Relaxed structures: R-3m RbErS2(0001) on Pmn21 Ag3PSe4(010)

4 cells of RbErS2(0001) on 1 of Ag3PSe4(010), with [1-100] along [001]; the film is strained by −0.3% and −1.6% in the plane and +0.6% along its normal. The learned potential PET-MAD placed the film on the substrate, for up to three pairs of terminations. DFT then relaxed up to 6 Å on each side of the interface, with the rest of the substrate held and the rest of the film rigid, and the same atoms of each slab alone.

The interface (24 Ag, 12 Er, 8 P, 12 Rb, 24 S and 32 Se atoms), relaxed in r2SCAN+rVV10:
112
Lattice="6.8173 0 0 0 7.9721 0 0 0 64.8" pbc="T T F"
Se 3.828 1.784 6.834
Se 3.832 6.195 6.832
Se 0.912 7.962 7.823
P 3.138 0.003 7.977
Ag 6.082 2.116 7.978
Ag 6.08 5.837 7.966
Ag 3.67 3.989 8.337
Se 0.799 3.983 8.866
Se 4.055 0.003 10.036
Ag 6.797 0 10.307
P 6.618 3.987 10.847
Se 4.387 3.985 10.87
Ag 3.01 1.806 11.601
Ag 3.01 6.166 11.601
Se 0.468 2.17 11.929
Se 0.468 5.802 11.929
Se 3.877 1.816 14.138
Se 3.877 6.157 14.138
Ag 6.419 2.18 14.465
Ag 6.419 5.792 14.465
Se 0.975 0 15.214
P 3.195 0 15.257
Ag 3.405 3.986 15.583
Se 0.72 3.986 15.958
Se 4.129 0 17.275
Ag 6.814 0 17.65
Se 4.384 3.986 18.019
P 6.604 3.986 17.975
Ag 3.01 1.806 18.767
Ag 3.01 6.166 18.767
Se 0.468 2.17 19.095
Se 0.468 5.802 19.095
Se 3.877 1.816 21.304
Se 3.877 6.157 21.304
Ag 6.419 2.18 21.631
Ag 6.419 5.792 21.631
Se 0.975 0 22.38
P 3.195 0 22.423
Ag 3.405 3.986 22.749
Se 0.72 3.986 23.123
Se 4.129 0 24.441
Ag 6.814 0 24.816
P 6.604 3.986 25.141
Se 4.384 3.986 25.185
Ag 3.01 1.806 25.933
Ag 3.01 6.166 25.933
Se 0.468 2.17 26.261
Se 0.468 5.802 26.261
Se 3.877 1.816 28.47
Se 3.877 6.157 28.47
Ag 6.419 2.18 28.797
Ag 6.419 5.792 28.797
Se 0.94 0 29.64
P 3.203 -0.001 29.59
Ag 3.372 3.986 29.979
Se 0.655 3.986 30.383
Se 4.176 7.965 31.609
Ag 2.504 1.91 32.192
Ag 2.505 6.039 32.182
Ag 0.173 7.969 32.217
Se 4.288 3.974 32.492
P 6.543 3.982 32.465
Se 0.411 2.215 33.671
Se 0.409 5.752 33.669
Rb 4.015 1.944 35.45
Rb 4.004 5.944 35.455
S 1.729 1.942 37.581
S 5.14 3.942 37.576
S 1.727 5.94 37.584
S 5.144 7.927 37.584
Er 6.284 1.948 39.026
Er 2.844 3.941 39.039
Er 6.284 5.934 39.027
Er 2.844 7.927 39.047
S 3.994 1.95 40.526
S 0.573 3.941 40.529
S 3.994 5.931 40.527
S 0.571 7.927 40.534
Rb 1.7 1.947 42.873
Rb 5.109 3.941 42.873
Rb 1.7 5.934 42.873
Rb 5.109 7.926 42.873
S 6.25 1.948 45.225
S 2.841 3.941 45.225
S 6.25 5.934 45.225
S 2.841 7.927 45.225
Er 3.974 1.948 46.701
Er 0.566 3.941 46.701
Er 3.974 5.934 46.701
Er 0.566 7.927 46.701
S 1.696 1.947 48.177
S 5.105 3.94 48.177
S 1.696 5.933 48.177
S 5.105 7.926 48.177
Rb 6.245 1.947 50.529
Rb 2.837 3.941 50.529
Rb 6.245 5.934 50.529
Rb 2.837 7.926 50.529
S 3.95 1.948 52.858
S 0.563 3.941 52.854
S 3.95 5.934 52.858
S 0.563 7.926 52.854
Er 1.666 1.943 54.384
Er 5.107 3.937 54.364
Er 1.666 5.929 54.384
Er 5.107 7.923 54.364
S 6.225 1.947 55.87
S 2.811 3.939 55.88
S 6.225 5.933 55.87
S 2.811 7.925 55.88
Rb 3.95 1.944 57.955
Rb 3.95 5.929 57.955

The strained slab of R-3m RbErS2(0001) alone (12 Er, 12 Rb and 24 S atoms), relaxed in r2SCAN+rVV10:
48
Lattice="6.8173 0 0 0 7.9721 0 0 0 35.84" pbc="T T F"
Rb 4.016 1.947 6.763
Rb 4.016 5.933 6.763
S 1.736 1.947 8.79
S 5.155 3.94 8.784
S 1.736 5.933 8.79
S 5.155 7.926 8.784
Er 6.301 1.947 10.256
Er 2.851 3.94 10.27
Er 6.301 5.933 10.256
Er 2.851 7.926 10.27
S 4.01 1.947 11.736
S 0.582 3.94 11.741
S 4.01 5.933 11.736
S 0.582 7.926 11.741
Rb 1.717 1.947 14.092
Rb 5.126 3.94 14.092
Rb 1.717 5.933 14.092
Rb 5.126 7.926 14.092
S 6.266 1.947 16.445
S 2.858 3.94 16.445
S 6.266 5.933 16.445
S 2.858 7.926 16.445
Er 3.991 1.947 17.92
Er 0.582 3.94 17.92
Er 3.991 5.933 17.92
Er 0.582 7.926 17.92
S 1.713 1.947 19.396
S 5.122 3.94 19.396
S 1.713 5.933 19.396
S 5.122 7.926 19.396
Rb 6.262 1.947 21.748
Rb 2.853 3.94 21.748
Rb 6.262 5.933 21.748
Rb 2.853 7.926 21.748
S 3.967 1.947 24.077
S 0.58 3.94 24.073
S 3.967 5.933 24.077
S 0.58 7.926 24.073
Er 1.683 1.942 25.603
Er 5.124 3.937 25.583
Er 1.683 5.928 25.603
Er 5.124 7.923 25.583
S 6.242 1.947 27.09
S 2.828 3.938 27.1
S 6.242 5.933 27.09
S 2.828 7.925 27.1
Rb 3.966 1.943 29.174
Rb 3.966 5.929 29.174
